Relaxed structures from a DFT study of these cases:
- HfCl4 adsorbed on a full inhibitor layer of thiophene (bound by thiophene → C4H4S*; 2.7 per nm²) on bare W(110)
- the reaction HfCl4 → HfCl3* + Cl* at a full inhibitor layer of thiophene (bound by thiophene → C4H4S*; 2.7 per nm²) on bare W(110)
- HfCl4 adsorbed on a full inhibitor layer of thiophene (bound by thiophene → C4H4S*; 2.7 per nm²), less one molecule per cell, on bare W(110)
- the reaction HfCl4 → HfCl3* + Cl* at a full inhibitor layer of thiophene (bound by thiophene → C4H4S*; 2.7 per nm²), less one molecule per cell, on bare W(110)

They can include metastable forms and reference structures, such as a clean host or a free molecule. Learned potentials proposed many of the starting structures, and made any amorphous part.

A slab (C12H12S3W84), relaxed in r2SCAN+rVV10 with the first 42 atoms held:
111
Lattice="12.9382 0 0 -5.9863 11.47 0 0 0 22.5" pbc="T T F"
W 3.862 0.273 6
W 11.586 0.819 6
W 6.373 1.365 6
W 1.159 1.912 6
W 8.883 2.458 6
W 3.669 3.004 6
W -1.545 3.55 6
W 6.179 4.096 6
W 0.965 4.643 6
W 8.69 5.189 6
W 3.476 5.735 6
W -1.738 6.281 6
W 5.986 6.827 6
W 0.772 7.374 6
W 8.497 7.92 6
W 3.283 8.466 6
W -1.931 9.012 6
W 5.793 9.558 6
W 0.579 10.104 6
W -4.635 10.651 6
W 3.09 11.197 6
W 0 0 8.235
W 7.724 0.546 8.235
W 2.51 1.092 8.235
W 10.235 1.639 8.235
W 5.021 2.185 8.235
W -0.193 2.731 8.235
W 7.531 3.277 8.235
W 2.317 3.823 8.235
W 10.042 4.37 8.235
W 4.828 4.916 8.235
W -0.386 5.462 8.235
W 7.338 6.008 8.235
W 2.124 6.554 8.235
W -3.09 7.101 8.235
W 4.635 7.647 8.235
W -0.579 8.193 8.235
W 7.145 8.739 8.235
W 1.931 9.285 8.235
W -3.283 9.832 8.235
W 4.441 10.378 8.235
W -0.772 10.924 8.235
W 1.158 1.917 10.431
W 0.58 10.108 10.45
W 3.852 0.256 10.472
W 11.571 0.804 10.487
W 6.359 1.367 10.475
W 8.884 2.467 10.479
W 3.673 3.005 10.474
W -1.537 3.579 10.476
W 6.179 4.09 10.465
W 0.965 4.636 10.475
W 8.688 5.206 10.46
W 3.481 5.732 10.472
W -1.742 6.283 10.481
W 6.002 6.82 10.452
W 0.778 7.357 10.483
W 8.506 7.95 10.469
W 3.3 8.488 10.477
W -1.925 9.012 10.482
W 5.789 9.552 10.478
W -4.633 10.658 10.477
W 3.079 11.2 10.477
W 2.529 1.159 12.648
W -0.188 2.686 12.644
W 7.512 3.247 12.636
W 4.81 4.894 12.636
W 7.317 5.98 12.588
W 2.139 6.574 12.645
W 7.104 8.687 12.637
W 0.066 0.019 12.652
W 7.765 0.582 12.657
W 10.269 1.638 12.653
W 5.026 2.227 12.655
W 2.302 3.875 12.66
W 9.987 4.341 12.716
W -3.119 7.068 12.663
W 4.635 7.569 12.686
W -0.588 8.238 12.658
W 1.905 9.279 12.679
W -0.748 10.967 12.685
W -0.334 5.524 12.781
W -3.365 9.793 12.798
W 4.554 10.405 12.79
C 0.51 4.085 14.208
C 5.361 8.977 14.241
C -4.176 11.241 14.223
S -2.029 5.829 14.544
S -1.649 9.484 14.544
S 2.836 10.755 14.519
C 4.089 0.814 14.621
C 11.178 3.031 14.618
C 3.078 7.95 14.646
H 1.543 4.124 14.67
H 6.389 8.985 14.702
H -5.204 11.227 14.692
C 2.638 0.79 14.824
C -0.304 3.069 14.823
C 10.235 4.154 14.815
C 2.141 9.088 14.785
C -0.96 11.154 14.789
C 4.528 7.978 14.861
H 4.544 1.745 15.007
H 10.736 2.097 15.013
H 2.619 7.035 15.057
H 2.214 1.525 15.504
H 0.119 2.357 15.528
H 4.953 7.244 15.539
H 9.495 4.098 15.606
H 1.389 9.046 15.568
H -0.196 11.212 15.558

A slab (C12Cl4H12HfS3W84), relaxed in r2SCAN+rVV10 with the first 42 atoms held:
116
Lattice="12.9382 0 0 -5.9863 11.47 0 0 0 25" pbc="T T F"
W 3.862 0.273 6
W 11.586 0.819 6
W 6.373 1.365 6
W 1.159 1.912 6
W 8.883 2.458 6
W 3.669 3.004 6
W -1.545 3.55 6
W 6.179 4.096 6
W 0.965 4.643 6
W 8.69 5.189 6
W 3.476 5.735 6
W -1.738 6.281 6
W 5.986 6.827 6
W 0.772 7.374 6
W 8.497 7.92 6
W 3.283 8.466 6
W -1.931 9.012 6
W 5.793 9.558 6
W 0.579 10.104 6
W -4.635 10.651 6
W 3.09 11.197 6
W 0 0 8.235
W 7.724 0.546 8.235
W 2.51 1.092 8.235
W 10.235 1.639 8.235
W 5.021 2.185 8.235
W -0.193 2.731 8.235
W 7.531 3.277 8.235
W 2.317 3.823 8.235
W 10.042 4.37 8.235
W 4.828 4.916 8.235
W -0.386 5.462 8.235
W 7.338 6.008 8.235
W 2.124 6.554 8.235
W -3.09 7.101 8.235
W 4.635 7.647 8.235
W -0.579 8.193 8.235
W 7.145 8.739 8.235
W 1.931 9.285 8.235
W -3.283 9.832 8.235
W 4.441 10.378 8.235
W -0.772 10.924 8.235
W 1.159 1.911 10.424
W 0.574 10.112 10.441
W 3.848 0.25 10.465
W 11.571 0.803 10.485
W 6.362 1.383 10.474
W 8.89 2.475 10.492
W 3.677 3.011 10.468
W -1.532 3.574 10.473
W 6.197 4.102 10.464
W 0.981 4.631 10.465
W 8.685 5.195 10.494
W 3.476 5.745 10.454
W -1.732 6.273 10.463
W 5.998 6.827 10.467
W 0.775 7.364 10.478
W 8.496 7.942 10.488
W 3.302 8.488 10.473
W -1.927 9.007 10.487
W 5.779 9.561 10.46
W -4.638 10.653 10.48
W 3.072 11.205 10.473
W 7.758 0.565 12.614
W 2.525 1.16 12.642
W 10.281 1.637 12.644
W 4.994 2.26 12.622
W -0.176 2.674 12.63
W 2.14 6.581 12.623
W 7.11 8.713 12.628
W 2.296 3.865 12.654
W 10.027 4.33 12.726
W 4.798 4.936 12.654
W 7.292 5.946 12.676
W -3.062 7.057 12.686
W 4.625 7.599 12.7
W -0.588 8.245 12.66
W 1.893 9.279 12.68
W -0.747 10.985 12.683
W -5.919 11.465 12.656
W 7.527 3.27 12.768
W -0.329 5.526 12.756
W -3.329 9.836 12.802
W 4.551 10.4 12.783
C 0.536 4.068 14.177
C -4.16 11.254 14.227
C 5.216 9.035 14.336
Cl 8.138 7.388 14.512
S 2.806 10.801 14.487
C 4.102 0.817 14.577
C 11.194 3.038 14.608
S -1.921 5.826 14.558
C 2.928 7.995 14.564
S -1.622 9.507 14.553
H 1.55 4.129 14.669
H -5.18 11.22 14.706
C 2.656 0.805 14.816
C -0.286 3.064 14.804
C 10.287 4.186 14.827
C 2.04 9.162 14.778
C -0.935 11.176 14.785
H 4.55 1.757 14.943
C 4.368 8.031 14.883
H 6.151 9.158 14.895
H 10.741 2.114 15.013
H 2.443 7.079 14.952
Hf 5.737 4.419 15.21
Cl 7.379 2.652 15.315
H 2.262 1.532 15.521
H 0.136 2.377 15.532
H 9.573 4.159 15.642
H 1.318 9.152 15.588
H -0.186 11.256 15.567
H 4.721 7.38 15.676
Cl 3.825 3.75 16.446
Cl 6.57 5.94 16.821
